Relaxed point defects in Ca2NiPtP2 (Pmc21)

Each is one defect in a periodic cell, named by the atoms that it adds and removes. Nearby atoms may have rearranged, and its site needn't be the most stable one. Unless it was free, the lattice is the bulk crystal's, which may come from another functional.

One interstitial Mg atom (Ca24MgNi12P24Pt12), relaxed in r2SCAN with the lattice free:
73
Lattice="0 8.1368 -6.3673 0 16.2941 0.0265 13.0456 0 0" pbc="T T T"
Ca 8.706 8.888 -6.293
Ca 8.706 16.968 -6.346
Ni 2.183 10.894 -5.892
Ni 6.51 10.865 -5.917
Ni 10.902 10.865 -5.917
Ni 2.183 19.039 -5.881
Ni 6.538 19.036 -5.895
Ni 10.874 19.036 -5.895
Pt 2.183 6.807 -5.154
Pt 6.514 6.801 -5.155
Pt 10.898 6.801 -5.155
Pt 2.183 14.95 -5.135
Pt 6.637 14.954 -5.118
Pt 10.775 14.954 -5.118
P 2.183 12.713 -4.72
P 6.544 12.663 -4.739
P 10.869 12.663 -4.739
P 2.183 20.864 -4.708
P 6.519 20.862 -4.727
P 10.893 20.862 -4.727
P 6.516 9.127 -4.386
P 10.896 9.127 -4.386
P 2.183 9.152 -4.385
P 2.183 17.296 -4.373
P 6.5 17.314 -4.392
P 10.912 17.314 -4.392
Mg 8.706 13.669 -4.006
Ca 0.023 11.152 -3.485
Ca 4.344 11.152 -3.485
Ca 0.033 19.316 -3.487
Ca 4.334 19.316 -3.487
Ca 8.706 19.417 -3.531
Ca 8.706 10.86 -3.4
Ca 8.706 7.323 -3.207
Ca 0.028 7.371 -3.187
Ca 4.339 7.371 -3.187
Ca 0.002 15.516 -3.185
Ca 4.364 15.516 -3.185
Ca 8.706 16.126 -2.942
Ni 2.183 5.361 -2.715
Ni 6.512 5.369 -2.733
Ni 10.9 5.369 -2.733
Ni 2.183 13.507 -2.705
Ni 6.59 13.516 -2.693
Ni 10.822 13.516 -2.693
Pt 2.183 9.448 -1.957
Pt 6.519 9.443 -1.938
Pt 10.893 9.443 -1.938
Pt 2.183 17.598 -1.95
Pt 6.488 17.619 -1.921
Pt 10.924 17.619 -1.921
P 6.505 3.552 -1.561
P 10.907 3.552 -1.561
P 2.183 3.541 -1.542
P 2.183 11.686 -1.533
P 6.5 11.69 -1.535
P 10.912 11.69 -1.535
P 2.183 7.1 -1.199
P 6.524 7.104 -1.196
P 10.888 7.104 -1.196
P 2.183 15.251 -1.199
P 6.527 15.26 -1.177
P 10.885 15.26 -1.177
Ca 8.706 5.051 -0.53
Ca 8.706 13.264 -0.352
Ca 0.017 5.102 -0.306
Ca 4.349 5.102 -0.306
Ca 0.029 13.242 -0.298
Ca 4.338 13.242 -0.298
Ca 0.039 0.727 -0.003
Ca 4.328 0.727 -0.003
Ca 0.032 8.888 0.003
Ca 4.334 8.888 0.003

One interstitial Na atom (Ca24NaNi12P24Pt12), relaxed in r2SCAN with the lattice free:
73
Lattice="0 8.1342 6.3628 0 -16.2788 0.0135 13.0846 0 0" pbc="T T T"
Ca 13.082 -7.913 0.133
Ni 2.188 -13.516 0.464
Ni 6.539 -13.507 0.472
Ni 10.891 -13.516 0.464
Ni 2.292 -5.381 0.479
Ni 6.539 -5.368 0.467
Ni 10.786 -5.381 0.479
Pt 2.206 -9.48 1.238
Pt 6.539 -9.451 1.217
Pt 10.873 -9.48 1.238
Pt 2.196 -1.306 1.224
Pt 6.539 -1.309 1.213
Pt 10.883 -1.306 1.224
P 2.185 -11.707 1.639
P 6.539 -11.685 1.64
P 10.894 -11.707 1.639
P 2.159 -3.554 1.62
P 10.92 -3.554 1.62
P 6.539 -3.547 1.638
P 2.178 -7.116 1.97
P 6.539 -7.106 1.973
P 10.901 -7.116 1.97
P 2.178 1.031 1.978
P 6.539 1.033 1.967
P 10.901 1.031 1.978
Ca 13.082 3.063 2.774
Ca 4.368 -5.093 2.862
Ca 8.711 -5.093 2.862
Ca 13.082 -5.116 2.87
Ca 4.384 3.04 2.856
Ca 8.695 3.04 2.856
Ca 4.378 -8.881 3.181
Ca 8.701 -8.881 3.181
Ca 13.082 -8.891 3.228
Ca 4.376 -0.75 3.169
Ca 8.703 -0.75 3.169
Ca 13.082 -0.727 3.171
Ni 2.196 -10.886 3.647
Ni 10.883 -10.886 3.647
Ni 2.189 -2.765 3.633
Ni 10.89 -2.765 3.633
Ni 6.539 -10.898 3.657
Ni 6.539 -2.759 3.652
Pt 2.194 -6.817 4.392
Pt 6.539 -6.817 4.4
Pt 10.884 -6.817 4.392
Pt 2.152 1.317 4.417
Pt 6.539 1.324 4.396
Pt 10.927 1.317 4.417
P 2.192 -4.584 4.806
P 6.539 -4.582 4.818
P 10.887 -4.584 4.806
P 2.268 3.581 4.802
P 6.539 3.56 4.816
P 10.811 3.581 4.802
P 2.202 -1.046 5.139
P 10.877 -1.046 5.139
P 6.539 -9.158 5.163
P 2.188 -9.139 5.16
P 10.89 -9.139 5.16
P 6.539 -1.023 5.155
Na 13.082 2.69 5.793
Ca 13.082 -3.14 6.024
Ca 4.373 -3.042 6.046
Ca 8.706 -3.042 6.046
Ca 4.382 5.121 6.056
Ca 8.696 5.121 6.056
Ca 13.082 5.415 6.084
Ca 4.375 0.742 6.35
Ca 8.704 0.742 6.35
Ca 4.37 -7.373 6.36
Ca 8.709 -7.373 6.36
Ca 13.082 -7.321 6.354

One interstitial Al atom (AlCa24Ni12P24Pt12), relaxed in r2SCAN with the lattice free:
73
Lattice="0 8.1329 -6.3639 0 16.2911 0.0325 13.0224 0 0" pbc="T T T"
Ca 13.02 8.905 -6.294
Ca 13.02 16.982 -6.343
Ni 2.193 10.873 -5.927
Ni 6.508 10.915 -5.891
Ni 10.824 10.873 -5.927
Ni 2.152 19.047 -5.892
Ni 10.865 19.046 -5.892
Ni 6.508 19.055 -5.882
Pt 2.185 6.817 -5.152
Pt 6.508 6.826 -5.159
Pt 10.832 6.817 -5.152
Pt 1.999 14.966 -5.122
Pt 6.508 14.967 -5.135
Pt 11.018 14.966 -5.122
P 2.052 12.661 -4.751
P 10.965 12.661 -4.751
P 6.508 12.73 -4.722
P 2.178 20.875 -4.726
P 6.508 20.881 -4.707
P 10.839 20.875 -4.726
P 2.187 9.145 -4.388
P 10.83 9.145 -4.388
P 6.508 9.174 -4.386
P 2.205 17.323 -4.39
P 6.508 17.31 -4.37
P 10.812 17.323 -4.39
Al 13.02 13.713 -4.062
Ca 4.338 11.177 -3.491
Ca 8.679 11.177 -3.491
Ca 4.367 19.33 -3.489
Ca 8.649 19.33 -3.489
Ca 13.02 19.424 -3.535
Ca 13.02 10.906 -3.395
Ca 4.361 7.398 -3.188
Ca 8.655 7.398 -3.188
Ca 13.02 7.355 -3.215
Ca 4.311 15.513 -3.192
Ca 8.706 15.513 -3.192
Ca 13.02 16.13 -2.916
Ni 2.188 5.39 -2.74
Ni 6.508 5.381 -2.719
Ni 10.829 5.39 -2.74
Ni 1.99 13.522 -2.7
Ni 6.508 13.523 -2.708
Ni 11.026 13.522 -2.7
Pt 6.508 9.468 -1.959
Pt 6.508 17.617 -1.952
Pt 2.176 9.463 -1.938
Pt 10.841 9.463 -1.938
Pt 2.218 17.633 -1.921
Pt 10.799 17.633 -1.921
P 2.204 3.569 -1.571
P 10.813 3.569 -1.571
P 6.508 3.564 -1.543
P 2.226 11.705 -1.532
P 6.508 11.703 -1.538
P 10.791 11.705 -1.532
P 2.177 7.125 -1.203
P 6.508 7.117 -1.2
P 10.839 7.125 -1.203
P 2.174 15.278 -1.168
P 6.508 15.269 -1.207
P 10.843 15.278 -1.168
Ca 13.02 5.071 -0.565
Ca 13.02 13.282 -0.376
Ca 4.328 5.135 -0.3
Ca 8.689 5.135 -0.3
Ca 4.36 13.264 -0.303
Ca 8.657 13.264 -0.303
Ca 4.374 0.741 -0.012
Ca 8.642 0.741 -0.012
Ca 4.362 8.897 0.004
Ca 8.655 8.897 0.004

One interstitial B atom (BCa24Ni12P24Pt12), relaxed in r2SCAN with the lattice free:
73
Lattice="0 8.1387 6.3931 0 -16.2889 0.0147 13.0869 0 0" pbc="T T T"
Ni 10.906 -13.413 0.433
Ni 2.211 -13.548 0.483
Ni 6.514 -13.548 0.483
Ni 2.176 -5.41 0.46
Ni 6.549 -5.41 0.46
Ni 10.906 -5.284 0.548
Pt 10.906 -1.171 1.148
Pt 2.185 -9.509 1.23
Pt 6.54 -9.509 1.23
Pt 2.261 -1.347 1.183
Pt 6.464 -1.347 1.183
Pt 10.906 -9.415 1.297
P 2.2 -3.586 1.638
P 6.524 -3.586 1.638
P 2.168 -11.749 1.678
P 6.557 -11.749 1.678
P 10.906 -11.653 1.697
P 10.906 -3.414 1.728
P 10.906 1.119 1.682
P 2.175 -7.15 1.959
P 6.55 -7.15 1.959
P 10.906 -7.061 1.984
P 2.195 1 1.978
P 6.53 1 1.978
Ca 0.013 -5.094 2.865
Ca 4.362 -5.142 2.871
Ca 8.712 -5.094 2.865
Ca 4.362 3.001 2.897
Ca 8.807 2.954 2.942
Ca 13.004 2.954 2.942
Ca 0.197 -0.975 3.117
Ca 8.527 -0.975 3.117
Ca 0.044 -8.868 3.188
Ca 4.362 -8.947 3.175
Ca 8.68 -8.868 3.188
Ca 4.362 -0.769 3.204
Ni 2.178 -10.955 3.682
Ni 6.546 -10.955 3.682
Ni 10.906 -10.748 3.663
Ni 2.257 -2.83 3.671
Ni 6.468 -2.83 3.671
Ni 10.906 -2.736 3.779
Pt 10.906 0.504 3.88
Pt 2.216 -6.865 4.391
Pt 6.509 -6.865 4.391
Pt 10.906 -6.759 4.393
Pt 2.172 1.274 4.416
Pt 6.553 1.274 4.416
P 2.189 -4.64 4.848
P 6.536 -4.64 4.848
P 10.906 -4.548 4.818
P 2.122 3.512 4.837
P 6.602 3.512 4.837
P 10.906 3.852 4.933
B 10.906 2.065 5.109
P 2.2 -9.206 5.166
P 6.524 -9.206 5.166
P 10.906 -9.054 5.172
P 2.207 -1.076 5.198
P 6.518 -1.076 5.198
P 10.906 -1.245 5.363
Ca 4.362 5.037 6.047
Ca 0.055 -3.108 6.136
Ca 4.362 -3.091 6.106
Ca 8.67 -3.108 6.136
Ca 0.04 5.174 6.125
Ca 8.684 5.174 6.125
Ca 0.084 -7.34 6.332
Ca 8.641 -7.34 6.332
Ca 8.759 0.709 6.34
Ca 13.052 0.709 6.34
Ca 4.362 -7.418 6.384
Ca 4.362 0.72 6.38

One interstitial Co atom (Ca24CoNi12P24Pt12, net moment 0.6 μB), relaxed in r2SCAN with the lattice free:
73
Lattice="0.0001 8.1208 -6.3749 0.0012 16.2437 0.0025 13.0185 0.001 0.0011" pbc="T T T"
Ca 4.292 8.873 -6.369
Ca 8.673 8.893 -6.37
Ca 4.326 16.983 -6.359
Ca 8.637 16.98 -6.364
Ca 12.98 8.613 -6.253
Ni 2.06 10.873 -5.873
Ni 6.472 10.873 -5.884
Co 10.923 10.903 -5.874
Ni 2.161 18.994 -5.893
Ni 6.479 18.991 -5.878
Ni 10.795 18.999 -5.901
Pt 2.152 6.79 -5.12
Pt 6.478 6.792 -5.138
Pt 10.803 6.799 -5.117
Pt 2.163 14.933 -5.111
Pt 6.479 14.92 -5.132
Pt 10.793 14.921 -5.107
P 2.185 12.692 -4.702
P 6.478 12.69 -4.712
P 10.787 12.675 -4.7
P 2.154 20.807 -4.711
P 6.485 20.802 -4.702
P 10.794 20.814 -4.715
P 2.148 9.13 -4.36
P 6.478 9.133 -4.385
P 10.81 9.152 -4.374
P 2.145 17.262 -4.376
P 6.481 17.26 -4.369
P 10.809 17.258 -4.382
Ca 12.973 19.24 -3.67
Ca 4.324 11.132 -3.476
Ca 8.629 11.131 -3.474
Ca 12.995 11.134 -3.545
Ca 4.296 19.25 -3.465
Ca 8.673 19.242 -3.468
Ca 4.328 7.365 -3.177
Ca 8.633 7.367 -3.178
Ca 4.321 15.493 -3.157
Ca 8.641 15.498 -3.156
Ca 12.985 7.358 -3.141
Ca 12.982 15.544 -3.148
Ni 6.479 5.344 -2.69
Ni 2.146 5.357 -2.696
Ni 10.808 5.353 -2.701
Ni 2.142 13.479 -2.696
Ni 6.478 13.474 -2.694
Ni 10.815 13.477 -2.699
Pt 10.806 9.428 -1.96
Pt 2.157 9.432 -1.947
Pt 6.476 9.421 -1.948
Pt 6.478 17.548 -1.942
Pt 2.088 17.554 -1.936
Pt 10.866 17.559 -1.935
P 6.487 3.534 -1.52
P 1.999 3.553 -1.523
P 10.949 3.557 -1.499
P 2.129 11.661 -1.532
P 6.479 11.655 -1.519
P 10.832 11.656 -1.544
P 2.155 7.101 -1.186
P 6.48 7.081 -1.184
P 10.8 7.094 -1.188
P 2.153 15.201 -1.184
P 6.481 15.211 -1.18
P 10.804 15.206 -1.186
Ni 12.984 2.873 -0.987
Ca 4.301 5.082 -0.295
Ca 8.669 5.078 -0.286
Ca 4.322 13.202 -0.29
Ca 8.641 13.207 -0.298
Ca 12.982 13.19 -0.317
Ca 12.983 5.349 -0.153
Ca 12.983 8.91 -0.015

One interstitial C atom (CCa24Ni12P24Pt12), relaxed in r2SCAN with the lattice free:
73
Lattice="-0.0499 7.8606 -6.8062 -0.0798 15.7302 0.0116 12.6911 -0.0633 0.0205" pbc="T T T"
Ni 10.669 10.946 -5.981
Pt 6.336 6.837 -5.916
Pt 10.593 6.887 -5.871
Ni 6.28 10.818 -5.903
Pt 2.023 14.662 -5.913
Pt 6.245 14.695 -5.909
Pt 10.476 14.735 -5.924
Ni 2.017 18.683 -5.864
Ni 6.243 18.679 -5.897
Ni 10.467 18.672 -5.924
Pt 2.016 22.532 -5.933
Ni 1.377 10.619 -5.801
C 12.257 10.119 -5.535
P 10.949 8.996 -4.909
P 2.02 16.756 -4.851
P 2.176 8.806 -4.8
P 6.366 8.916 -4.849
P 6.24 16.778 -4.838
P 10.459 16.794 -4.826
P 1.999 12.628 -4.719
P 6.259 12.664 -4.703
P 10.418 12.746 -4.706
P 2.016 20.532 -4.663
P 6.235 20.531 -4.7
P 10.468 20.523 -4.734
Ca 4.155 14.669 -3.653
Ca 12.598 14.651 -3.668
Ca 0.025 6.815 -3.637
Ca 4.224 6.805 -3.638
Ca 8.42 6.792 -3.633
Ca 4.175 10.785 -3.648
Ca 8.423 10.814 -3.63
Ca 8.344 14.708 -3.636
Ca 12.573 18.634 -3.612
Ca 4.133 18.664 -3.608
Ca 8.332 18.675 -3.642
Ca -0.061 10.996 -3.314
Pt 10.583 8.821 -2.6
Ni 2.082 4.829 -2.462
Ni 6.306 4.845 -2.504
Ni 10.519 4.889 -2.546
Pt 6.324 8.835 -2.515
Pt 2.082 8.857 -2.493
Ni 2.085 12.68 -2.506
Ni 6.277 12.707 -2.499
Ni 10.454 12.718 -2.501
Pt 2.057 16.702 -2.516
Pt 6.249 16.702 -2.495
Pt 10.434 16.718 -2.484
P 10.554 6.775 -1.45
P 2.082 14.581 -1.471
P 10.456 3.068 -1.38
P 6.293 6.748 -1.442
P 2.103 6.756 -1.445
P 6.265 14.617 -1.437
P 10.462 14.603 -1.429
P 2.056 2.973 -1.262
P 6.306 3 -1.301
P 10.468 10.842 -1.306
P 6.288 10.862 -1.301
P 2.103 10.861 -1.247
Ca 0.031 0.754 -0.538
Ca 12.645 4.859 -0.251
Ca 4.227 0.991 -0.232
Ca 8.485 1.002 -0.243
Ca 4.167 4.83 -0.201
Ca 8.395 4.904 -0.239
Ca 4.198 8.837 -0.234
Ca 8.402 8.849 -0.244
Ca -0.044 8.876 -0.23
Ca 4.195 12.728 -0.21
Ca 8.386 12.733 -0.218
Ca 12.62 12.689 -0.16
